Relaxed surfaces of Ir6Zn5Si (Immm)

Miller indices refer to the conventional cell with roughly a = 4.3 Å, b = 6.1 Å, c = 12.8 Å. A slab's termination, or an adsorbate's site, needn't be the most stable one. Unless it was free, the lattice is the bulk crystal's, which may come from another functional.

A (010) slab (18 Ir, 3 Si and 15 Zn atoms), relaxed in RPBE:
36
Lattice="4.2804 0 0 0 12.8518 0 0 0 23.3975" pbc="T T F"
Ir 0 4.943 7.257
Ir 0 7.909 7.257
Ir 2.14 6.426 7.431
Zn 2.14 3.993 8.491
Zn 2.14 8.859 8.491
Zn 2.14 0 8.618
Zn 0 2.163 8.606
Zn 0 10.689 8.606
Si 0 6.426 9.039
Ir 0 4.28 10.143
Ir 0 8.571 10.143
Ir 0 0 10.16
Ir 2.14 2.037 10.179
Ir 2.14 6.426 10.195
Ir 2.14 10.815 10.179
Si 2.14 0 11.699
Zn 0 2.163 11.699
Zn 2.14 4.225 11.699
Zn 0 6.426 11.699
Zn 2.14 8.626 11.699
Zn 0 10.689 11.699
Ir 0 0 13.238
Ir 2.14 2.037 13.219
Ir 2.14 6.426 13.202
Ir 2.14 10.815 13.219
Ir 0 4.28 13.254
Ir 0 8.571 13.254
Si 0 6.426 14.359
Zn 2.14 0 14.779
Zn 0 2.163 14.792
Zn 0 10.689 14.792
Zn 2.14 3.993 14.907
Zn 2.14 8.859 14.907
Ir 2.14 6.426 15.967
Ir 0 4.943 16.14
Ir 0 7.909 16.14

A (010) slab with Cl added as an adsorbate (1 Cl, 36 Ir, 6 Si and 30 Zn atoms), relaxed in RPBE with the first 42 atoms held:
73
Lattice="8.5608 0 0 0 12.8518 0 0 0 23.3975" pbc="T T F"
Ir 0 4.943 6.007
Ir 4.28 4.943 6.007
Ir 0 7.909 6.007
Ir 4.28 7.909 6.007
Ir 2.14 6.426 6.181
Ir 6.421 6.426 6.181
Zn 2.14 3.993 7.241
Zn 6.421 3.993 7.241
Zn 2.14 8.859 7.241
Zn 6.421 8.859 7.241
Zn 2.14 0 7.368
Zn 6.421 0 7.368
Zn 0 2.163 7.356
Zn 4.28 2.163 7.356
Zn 0 10.689 7.356
Zn 4.28 10.689 7.356
Si 0 6.426 7.789
Si 4.28 6.426 7.789
Ir 0 0 8.91
Ir 4.28 0 8.91
Ir 2.14 2.037 8.929
Ir 6.421 2.037 8.929
Ir 0 4.28 8.893
Ir 4.28 4.28 8.893
Ir 2.14 6.426 8.945
Ir 6.421 6.426 8.945
Ir 0 8.571 8.893
Ir 4.28 8.571 8.893
Ir 2.14 10.815 8.929
Ir 6.421 10.815 8.929
Si 2.14 0 10.449
Si 6.421 0 10.449
Zn 0 2.163 10.449
Zn 4.28 2.163 10.449
Zn 2.14 4.225 10.449
Zn 6.421 4.225 10.449
Zn 0 6.426 10.449
Zn 4.28 6.426 10.449
Zn 2.14 8.626 10.449
Zn 6.421 8.626 10.449
Zn 0 10.689 10.449
Zn 4.28 10.689 10.449
Ir 4.28 -0.001 11.944
Ir 2.129 2.034 11.961
Ir 6.432 2.034 11.961
Ir 0 4.275 11.999
Ir 4.28 4.299 12.028
Ir 2.147 6.428 11.973
Ir 6.414 6.428 11.973
Ir 0 8.56 11.995
Ir 4.28 8.605 11.981
Ir 2.143 10.792 11.999
Ir 6.418 10.792 11.999
Ir 0 12.839 11.976
Si 4.281 6.513 13.136
Si 0 6.403 13.16
Zn 6.429 -0.001 13.527
Zn 4.28 2.104 13.5
Zn 2.131 12.85 13.527
Zn 0 2.164 13.578
Zn 2.194 3.978 13.649
Zn 6.366 3.978 13.649
Zn 2.271 8.775 13.631
Zn 6.289 8.775 13.631
Zn 0 10.666 13.579
Zn 4.28 10.796 13.58
Ir 0 8.128 14.741
Ir -0.001 4.748 14.844
Ir 2.024 6.392 14.782
Ir 6.536 6.392 14.782
Ir 4.28 4.982 14.872
Ir 4.28 7.577 15.259
Cl 4.283 9.875 16.008

A (010) slab with Cl added as an adsorbate (1 Cl, 36 Ir, 6 Si and 30 Zn atoms), relaxed in RPBE with the first 42 atoms held:
73
Lattice="8.5608 0 0 0 12.8518 0 0 0 23.3975" pbc="T T F"
Ir 0 4.943 6.007
Ir 4.28 4.943 6.007
Ir 0 7.909 6.007
Ir 4.28 7.909 6.007
Ir 2.14 6.426 6.181
Ir 6.421 6.426 6.181
Zn 2.14 3.993 7.241
Zn 6.421 3.993 7.241
Zn 2.14 8.859 7.241
Zn 6.421 8.859 7.241
Zn 2.14 0 7.368
Zn 6.421 0 7.368
Zn 0 2.163 7.356
Zn 4.28 2.163 7.356
Zn 0 10.689 7.356
Zn 4.28 10.689 7.356
Si 0 6.426 7.789
Si 4.28 6.426 7.789
Ir 0 0 8.91
Ir 4.28 0 8.91
Ir 2.14 2.037 8.929
Ir 6.421 2.037 8.929
Ir 0 4.28 8.893
Ir 4.28 4.28 8.893
Ir 2.14 6.426 8.945
Ir 6.421 6.426 8.945
Ir 0 8.571 8.893
Ir 4.28 8.571 8.893
Ir 2.14 10.815 8.929
Ir 6.421 10.815 8.929
Si 2.14 0 10.449
Si 6.421 0 10.449
Zn 0 2.163 10.449
Zn 4.28 2.163 10.449
Zn 2.14 4.225 10.449
Zn 6.421 4.225 10.449
Zn 0 6.426 10.449
Zn 4.28 6.426 10.449
Zn 2.14 8.626 10.449
Zn 6.421 8.626 10.449
Zn 0 10.689 10.449
Zn 4.28 10.689 10.449
Ir 0 0 11.978
Ir 4.281 0 12.007
Ir 2.15 2.03 11.957
Ir 6.411 2.03 11.957
Ir 0 4.278 12.034
Ir 4.281 4.286 12.001
Ir 2.142 6.426 11.954
Ir 6.418 6.426 11.953
Ir 0 8.574 12.034
Ir 4.281 8.566 12.001
Ir 2.15 10.821 11.957
Ir 6.411 10.821 11.957
Si 8.559 6.426 13.102
Si 4.28 6.426 13.193
Zn 2.144 0 13.536
Zn 6.417 0 13.537
Zn 0 2.121 13.522
Zn 0 10.731 13.522
Zn 4.281 2.168 13.594
Zn 2.05 3.978 13.649
Zn 2.05 8.874 13.649
Zn 4.281 10.684 13.594
Zn 6.512 3.977 13.651
Zn 6.512 8.875 13.651
Ir 2.309 6.426 14.692
Ir 6.253 6.426 14.69
Ir 4.281 4.656 14.797
Ir 4.281 8.196 14.797
Ir 0.002 5.025 14.945
Ir 0.002 7.827 14.945
Cl 0.002 6.426 16.995

A (010) slab with Cl added as an adsorbate (1 Cl, 36 Ir, 6 Si and 30 Zn atoms), relaxed in RPBE with the first 42 atoms held:
73
Lattice="8.5608 0 0 0 12.8518 0 0 0 23.3975" pbc="T T F"
Ir 0 4.943 6.007
Ir 4.28 4.943 6.007
Ir 0 7.909 6.007
Ir 4.28 7.909 6.007
Ir 2.14 6.426 6.181
Ir 6.421 6.426 6.181
Zn 2.14 3.993 7.241
Zn 6.421 3.993 7.241
Zn 2.14 8.859 7.241
Zn 6.421 8.859 7.241
Zn 2.14 0 7.368
Zn 6.421 0 7.368
Zn 0 2.163 7.356
Zn 4.28 2.163 7.356
Zn 0 10.689 7.356
Zn 4.28 10.689 7.356
Si 0 6.426 7.789
Si 4.28 6.426 7.789
Ir 0 0 8.91
Ir 4.28 0 8.91
Ir 2.14 2.037 8.929
Ir 6.421 2.037 8.929
Ir 0 4.28 8.893
Ir 4.28 4.28 8.893
Ir 2.14 6.426 8.945
Ir 6.421 6.426 8.945
Ir 0 8.571 8.893
Ir 4.28 8.571 8.893
Ir 2.14 10.815 8.929
Ir 6.421 10.815 8.929
Si 2.14 0 10.449
Si 6.421 0 10.449
Zn 0 2.163 10.449
Zn 4.28 2.163 10.449
Zn 2.14 4.225 10.449
Zn 6.421 4.225 10.449
Zn 0 6.426 10.449
Zn 4.28 6.426 10.449
Zn 2.14 8.626 10.449
Zn 6.421 8.626 10.449
Zn 0 10.689 10.449
Zn 4.28 10.689 10.449
Ir 4.278 0 11.914
Ir 8.532 0 12.019
Ir 2.137 2.037 11.978
Ir 6.421 2.009 11.977
Ir 0.001 4.283 12.006
Ir 4.281 4.264 12.009
Ir 2.137 6.426 11.957
Ir 6.425 6.426 11.955
Ir 0.001 8.568 12.006
Ir 4.281 8.587 12.009
Ir 2.137 10.815 11.978
Ir 6.421 10.843 11.977
Si 4.282 6.426 13.083
Si 0.002 6.426 13.164
Zn 2.141 0 13.529
Zn 4.289 2.082 13.529
Zn 4.289 10.77 13.529
Zn 8.554 2.178 13.574
Zn 8.554 10.674 13.574
Zn 6.431 0 13.713
Zn 2.22 3.985 13.664
Zn 6.343 3.972 13.655
Zn 2.22 8.867 13.664
Zn 6.343 8.88 13.655
Ir 2.043 6.426 14.724
Ir 6.516 6.426 14.716
Ir 8.558 4.757 14.817
Ir 8.558 8.095 14.817
Ir 4.281 5.062 14.938
Ir 4.281 7.79 14.938
Cl 5.552 0 15.811

A (010) slab (36 Ir, 6 Si and 30 Zn atoms), relaxed in RPBE with the first 42 atoms held:
72
Lattice="8.5608 0 0 0 12.8518 0 0 0 23.3975" pbc="T T F"
Ir 0 4.943 6.007
Ir 4.28 4.943 6.007
Ir 0 7.909 6.007
Ir 4.28 7.909 6.007
Ir 2.14 6.426 6.181
Ir 6.421 6.426 6.181
Zn 2.14 3.993 7.241
Zn 6.421 3.993 7.241
Zn 2.14 8.859 7.241
Zn 6.421 8.859 7.241
Zn 2.14 0 7.368
Zn 6.421 0 7.368
Zn 0 2.163 7.356
Zn 4.28 2.163 7.356
Zn 0 10.689 7.356
Zn 4.28 10.689 7.356
Si 0 6.426 7.789
Si 4.28 6.426 7.789
Ir 0 0 8.91
Ir 4.28 0 8.91
Ir 2.14 2.037 8.929
Ir 6.421 2.037 8.929
Ir 0 4.28 8.893
Ir 4.28 4.28 8.893
Ir 2.14 6.426 8.945
Ir 6.421 6.426 8.945
Ir 0 8.571 8.893
Ir 4.28 8.571 8.893
Ir 2.14 10.815 8.929
Ir 6.421 10.815 8.929
Si 2.14 0 10.449
Si 6.421 0 10.449
Zn 0 2.163 10.449
Zn 4.28 2.163 10.449
Zn 2.14 4.225 10.449
Zn 6.421 4.225 10.449
Zn 0 6.426 10.449
Zn 4.28 6.426 10.449
Zn 2.14 8.626 10.449
Zn 6.421 8.626 10.449
Zn 0 10.689 10.449
Zn 4.28 10.689 10.449
Ir 0 -0.001 11.995
Ir 4.28 0.002 11.956
Ir 2.132 2.037 11.97
Ir 6.429 2.037 11.97
Ir 0 4.28 12.008
Ir 4.28 4.27 12.006
Ir 2.136 6.426 11.957
Ir 6.425 6.426 11.957
Ir 0 8.571 12.011
Ir 4.28 8.583 12.009
Ir 2.132 10.813 11.973
Ir 6.429 10.813 11.973
Si 4.281 6.428 13.086
Si 0 6.424 13.161
Zn 2.136 0.001 13.535
Zn 6.425 0.001 13.535
Zn 4.28 2.117 13.52
Zn 4.28 10.744 13.515
Zn 0 2.177 13.586
Zn 0 10.672 13.587
Zn 2.21 3.989 13.657
Zn 6.35 3.989 13.657
Zn 2.22 8.864 13.668
Zn 6.34 8.864 13.668
Ir 2.05 6.424 14.728
Ir 6.51 6.424 14.728
Ir -0.001 4.769 14.827
Ir 0 8.085 14.819
Ir 4.28 5.046 14.931
Ir 4.28 7.776 14.954

A (010) slab with OH added as an adsorbate (1 H, 36 Ir, 1 O, 6 Si and 30 Zn atoms), relaxed in RPBE with the first 42 atoms held:
74
Lattice="8.5608 0 0 0 12.8518 0 0 0 23.3975" pbc="T T F"
Ir 0 4.943 6.007
Ir 4.28 4.943 6.007
Ir 0 7.909 6.007
Ir 4.28 7.909 6.007
Ir 2.14 6.426 6.181
Ir 6.421 6.426 6.181
Zn 2.14 3.993 7.241
Zn 6.421 3.993 7.241
Zn 2.14 8.859 7.241
Zn 6.421 8.859 7.241
Zn 2.14 0 7.368
Zn 6.421 0 7.368
Zn 0 2.163 7.356
Zn 4.28 2.163 7.356
Zn 0 10.689 7.356
Zn 4.28 10.689 7.356
Si 0 6.426 7.789
Si 4.28 6.426 7.789
Ir 0 0 8.91
Ir 4.28 0 8.91
Ir 2.14 2.037 8.929
Ir 6.421 2.037 8.929
Ir 0 4.28 8.893
Ir 4.28 4.28 8.893
Ir 2.14 6.426 8.945
Ir 6.421 6.426 8.945
Ir 0 8.571 8.893
Ir 4.28 8.571 8.893
Ir 2.14 10.815 8.929
Ir 6.421 10.815 8.929
Si 2.14 0 10.449
Si 6.421 0 10.449
Zn 0 2.163 10.449
Zn 4.28 2.163 10.449
Zn 2.14 4.225 10.449
Zn 6.421 4.225 10.449
Zn 0 6.426 10.449
Zn 4.28 6.426 10.449
Zn 2.14 8.626 10.449
Zn 6.421 8.626 10.449
Zn 0 10.689 10.449
Zn 4.28 10.689 10.449
Ir 0 0.026 11.93
Ir 4.28 12.828 11.948
Ir 2.138 2.042 11.97
Ir 6.422 2.042 11.97
Ir 0 4.311 12.018
Ir 4.28 4.257 12.003
Ir 2.097 6.437 11.986
Ir 6.464 6.437 11.986
Ir 4.28 8.598 11.986
Ir 2.154 10.79 11.995
Ir 6.407 10.79 11.995
Ir 0 8.512 12.092
Si 4.28 6.433 12.989
Si 0 6.462 13.364
Zn 0 10.763 13.417
Zn 2.138 0 13.524
Zn 6.423 0 13.524
Zn 4.28 2.09 13.491
Zn 0 2.14 13.572
Zn 4.28 10.674 13.578
Zn 2.224 4.054 13.66
Zn 6.337 4.054 13.66
Zn 2.077 8.779 13.681
Zn 6.484 8.779 13.681
Ir 0 4.568 14.8
Ir 4.28 7.86 14.778
Ir 4.28 5.2 14.897
Ir 1.987 6.485 14.917
Ir 6.574 6.485 14.917
Ir 0 6.641 16.323
O 0 7.2 18.143
H 0 8.175 18.211

A (010) slab with OH added as an adsorbate (1 H, 36 Ir, 1 O, 6 Si and 30 Zn atoms), relaxed in RPBE with the first 42 atoms held:
74
Lattice="8.5608 0 0 0 12.8518 0 0 0 23.3975" pbc="T T F"
Ir 0 4.943 6.007
Ir 4.28 4.943 6.007
Ir 0 7.909 6.007
Ir 4.28 7.909 6.007
Ir 2.14 6.426 6.181
Ir 6.421 6.426 6.181
Zn 2.14 3.993 7.241
Zn 6.421 3.993 7.241
Zn 2.14 8.859 7.241
Zn 6.421 8.859 7.241
Zn 2.14 0 7.368
Zn 6.421 0 7.368
Zn 0 2.163 7.356
Zn 4.28 2.163 7.356
Zn 0 10.689 7.356
Zn 4.28 10.689 7.356
Si 0 6.426 7.789
Si 4.28 6.426 7.789
Ir 0 0 8.91
Ir 4.28 0 8.91
Ir 2.14 2.037 8.929
Ir 6.421 2.037 8.929
Ir 0 4.28 8.893
Ir 4.28 4.28 8.893
Ir 2.14 6.426 8.945
Ir 6.421 6.426 8.945
Ir 0 8.571 8.893
Ir 4.28 8.571 8.893
Ir 2.14 10.815 8.929
Ir 6.421 10.815 8.929
Si 2.14 0 10.449
Si 6.421 0 10.449
Zn 0 2.163 10.449
Zn 4.28 2.163 10.449
Zn 2.14 4.225 10.449
Zn 6.421 4.225 10.449
Zn 0 6.426 10.449
Zn 4.28 6.426 10.449
Zn 2.14 8.626 10.449
Zn 6.421 8.626 10.449
Zn 0 10.689 10.449
Zn 4.28 10.689 10.449
Ir 4.281 12.84 11.943
Ir 2.129 2.044 11.968
Ir 6.433 2.043 11.968
Ir 0.001 4.282 12.009
Ir 4.282 4.284 12.022
Ir 2.141 6.42 11.964
Ir 6.419 6.42 11.968
Ir 0.001 8.56 11.979
Ir 4.283 8.6 12.001
Ir 2.142 10.803 11.988
Ir 6.414 10.802 11.993
Ir 8.56 12.846 11.973
Si 4.278 6.472 13.105
Si 0.001 6.425 13.17
Zn 2.127 0.002 13.523
Zn 6.434 0.001 13.526
Zn 4.282 2.079 13.479
Zn 0.001 2.172 13.583
Zn 2.221 8.775 13.58
Zn 6.347 8.768 13.576
Zn 8.559 10.667 13.577
Zn 4.269 10.797 13.616
Zn 2.233 3.988 13.671
Zn 6.336 3.985 13.673
Ir 0.008 4.75 14.827
Ir 2.026 6.412 14.763
Ir 6.547 6.405 14.768
Ir 0.004 8.145 14.78
Ir 4.285 5.095 14.956
Ir 4.279 7.711 15.124
O 4.344 9.782 15.492
H 3.878 10.031 16.309

A (010) slab (36 Ir, 6 Si and 30 Zn atoms), relaxed in RPBE with the first 42 atoms held:
72
Lattice="8.5608 0 0 0 12.8518 0 0 0 23.3975" pbc="T T F"
Ir 0 4.943 6.007
Ir 4.28 4.943 6.007
Ir 0 7.909 6.007
Ir 4.28 7.909 6.007
Ir 2.14 6.426 6.181
Ir 6.421 6.426 6.181
Zn 2.14 3.993 7.241
Zn 6.421 3.993 7.241
Zn 2.14 8.859 7.241
Zn 6.421 8.859 7.241
Zn 2.14 0 7.368
Zn 6.421 0 7.368
Zn 0 2.163 7.356
Zn 4.28 2.163 7.356
Zn 0 10.689 7.356
Zn 4.28 10.689 7.356
Si 0 6.426 7.789
Si 4.28 6.426 7.789
Ir 0 0 8.91
Ir 4.28 0 8.91
Ir 2.14 2.037 8.929
Ir 6.421 2.037 8.929
Ir 0 4.28 8.893
Ir 4.28 4.28 8.893
Ir 2.14 6.426 8.945
Ir 6.421 6.426 8.945
Ir 0 8.571 8.893
Ir 4.28 8.571 8.893
Ir 2.14 10.815 8.929
Ir 6.421 10.815 8.929
Si 2.14 0 10.449
Si 6.421 0 10.449
Zn 0 2.163 10.449
Zn 4.28 2.163 10.449
Zn 2.14 4.225 10.449
Zn 6.421 4.225 10.449
Zn 0 6.426 10.449
Zn 4.28 6.426 10.449
Zn 2.14 8.626 10.449
Zn 6.421 8.626 10.449
Zn 0 10.689 10.449
Zn 4.28 10.689 10.449
Ir 0 0.034 11.943
Ir 2.139 2.042 11.969
Ir 6.422 2.042 11.969
Ir 0 4.307 11.997
Ir 4.28 4.254 12.007
Ir 2.099 6.436 11.984
Ir 6.462 6.436 11.984
Ir 4.28 8.598 11.984
Ir 2.154 10.792 11.991
Ir 6.407 10.792 11.991
Ir 4.28 12.827 11.954
Ir 0 8.504 12.094
Si 4.28 6.428 12.988
Si 0 6.431 13.344
Zn 0 10.763 13.415
Zn 2.137 0.002 13.525
Zn 6.424 0.002 13.525
Zn 4.28 2.095 13.493
Zn 0 2.18 13.587
Zn 4.28 10.669 13.58
Zn 2.214 4.056 13.666
Zn 6.347 4.056 13.666
Zn 2.069 8.783 13.68
Zn 6.492 8.783 13.68
Ir 0 4.585 14.827
Ir 4.28 7.869 14.767
Ir 4.28 5.212 14.91
Ir 2.011 6.498 14.932
Ir 6.549 6.498 14.932
Ir 0 6.681 16.275

A (010) slab with Cl added as an adsorbate (1 Cl, 36 Ir, 6 Si and 30 Zn atoms), relaxed in RPBE with the first 42 atoms held:
73
Lattice="8.5608 0 0 0 12.8518 0 0 0 23.3975" pbc="T T F"
Ir 0 4.943 6.007
Ir 4.28 4.943 6.007
Ir 0 7.909 6.007
Ir 4.28 7.909 6.007
Ir 2.14 6.426 6.181
Ir 6.421 6.426 6.181
Zn 2.14 3.993 7.241
Zn 6.421 3.993 7.241
Zn 2.14 8.859 7.241
Zn 6.421 8.859 7.241
Zn 2.14 0 7.368
Zn 6.421 0 7.368
Zn 0 2.163 7.356
Zn 4.28 2.163 7.356
Zn 0 10.689 7.356
Zn 4.28 10.689 7.356
Si 0 6.426 7.789
Si 4.28 6.426 7.789
Ir 0 0 8.91
Ir 4.28 0 8.91
Ir 2.14 2.037 8.929
Ir 6.421 2.037 8.929
Ir 0 4.28 8.893
Ir 4.28 4.28 8.893
Ir 2.14 6.426 8.945
Ir 6.421 6.426 8.945
Ir 0 8.571 8.893
Ir 4.28 8.571 8.893
Ir 2.14 10.815 8.929
Ir 6.421 10.815 8.929
Si 2.14 0 10.449
Si 6.421 0 10.449
Zn 0 2.163 10.449
Zn 4.28 2.163 10.449
Zn 2.14 4.225 10.449
Zn 6.421 4.225 10.449
Zn 0 6.426 10.449
Zn 4.28 6.426 10.449
Zn 2.14 8.626 10.449
Zn 6.421 8.626 10.449
Zn 0 10.689 10.449
Zn 4.28 10.689 10.449
Ir 0 0.026 11.931
Ir 4.281 12.828 11.95
Ir 2.139 2.041 11.97
Ir 6.422 2.041 11.97
Ir 0 4.314 12.016
Ir 4.28 4.255 12.003
Ir 2.096 6.438 11.987
Ir 6.467 6.437 11.986
Ir 4.28 8.598 11.985
Ir 2.153 10.79 11.996
Ir 6.407 10.789 11.996
Ir 0 8.516 12.089
Si 4.282 6.43 12.986
Si 0.001 6.467 13.364
Zn 0 10.763 13.42
Zn 2.138 0 13.526
Zn 6.422 0 13.525
Zn 4.28 2.09 13.493
Zn 0 2.141 13.573
Zn 4.28 10.674 13.578
Zn 2.217 4.05 13.659
Zn 6.341 4.051 13.659
Zn 2.074 8.781 13.68
Zn 6.484 8.779 13.68
Ir 8.559 4.569 14.803
Ir 4.278 7.855 14.771
Ir 4.277 5.192 14.892
Ir 1.987 6.486 14.914
Ir 6.569 6.484 14.912
Ir 8.558 6.653 16.307
Cl 8.553 7.414 18.397
